Relaxed crystal structures

HfTi2B6 (P6/mmm), relaxed in r2SCAN+rVV10:
{"group": "P6/mmm", "cell": {"a": 3.062, "c": 9.904}, "sites": [["Hf", "1a", 0, 0, 0], ["Ti", "2e", 0, 0, 0.3389], ["B", "4h", "1/3", "2/3", 0.178], ["B", "2d", "1/3", "2/3", 0.5]]}

HfTi2B6 (P6/mmm), relaxed in r2SCAN+rVV10:
{"group": "P6/mmm", "cell": {"a": 5.302, "c": 3.318}, "sites": [["Hf", "1a", 0, 0, 0], ["Ti", "2c", "1/3", "2/3", 0], ["B", "6k", 0.3371, 0, 0.5]]}

HfTi2B6 (R-3m), relaxed in r2SCAN+rVV10:
{"group": "R-3m", "cell": {"a": 5.302, "c": 9.96}, "sites": [["Hf", "3a", 0, 0, 0], ["Ti", "6c", 0, 0, 0.3328], ["B", "18g", 0.3311, 0, 0.5]]}

Sc2HfB6 (R-3m), relaxed in r2SCAN+rVV10:
{"group": "R-3m", "cell": {"a": 5.434, "c": 10.485}, "sites": [["Hf", "3a", 0, 0, 0], ["Sc", "6c", 0, 0, 0.3327], ["B", "18g", 0.3336, 0, 0.5]]}

ScHfTiB6 (P-6m2), relaxed in r2SCAN+rVV10:
{"group": "P-6m2", "cell": {"a": 5.364, "c": 3.405}, "sites": [["Hf", "1a", 0, 0, 0], ["Sc", "1c", "1/3", "2/3", 0], ["Ti", "1e", "2/3", "1/3", 0], ["B", "6m", 0.3374, 0.0035, 0.5]]}

HfTiAlB6 (P-6m2), relaxed in r2SCAN+rVV10:
{"group": "P-6m2", "cell": {"a": 5.282, "c": 3.324}, "sites": [["Hf", "1a", 0, 0, 0], ["Al", "1c", "1/3", "2/3", 0], ["Ti", "1e", "2/3", "1/3", 0], ["B", "6m", 0.337, -0.0002, 0.5]]}

Ti2AlB6 (P6/mmm), relaxed in r2SCAN+rVV10:
{"group": "P6/mmm", "cell": {"a": 5.213, "c": 3.216}, "sites": [["Ti", "2c", "1/3", "2/3", 0], ["Al", "1a", 0, 0, 0], ["B", "6k", 0.3326, 0, 0.5]]}

HfZr2B6 (R-3m), relaxed in r2SCAN+rVV10:
{"group": "R-3m", "cell": {"a": 5.462, "c": 10.561}, "sites": [["Hf", "3a", 0, 0, 0], ["Zr", "6c", 0, 0, 0.3337], ["B", "18g", 0.3341, 0, 0.5]]}

HfTi2B6 (P6/mmm), relaxed in r2SCAN+rVV10:
{"group": "P6/mmm", "cell": {"a": 3.061, "c": 19.816}, "sites": [["Hf", "2e", 0, 0, 0.0887], ["Ti", "2e", 0, 0, 0.258], ["Ti", "2e", 0, 0, 0.4193], ["B", "2c", "1/3", "2/3", 0], ["B", "4h", "1/3", "2/3", 0.1777], ["B", "4h", "1/3", "2/3", 0.3387], ["B", "2d", "1/3", "2/3", 0.5]]}

HfTi2B6 (C2/m), relaxed in r2SCAN+rVV10:
{"group": "C2/m", "cell": {"a": 8.499, "b": 3.063, "c": 6.247, "beta": 96.67}, "sites": [["Hf", "2a", 0, 0, 0], ["Ti", "4i", 0.3335, 0, 0.3348], ["B", "4i", 0.0572, 0, 0.3932], ["B", "4i", 0.2762, 0, 0.9419], ["B", "4i", 0.3857, 0, 0.7155]]}
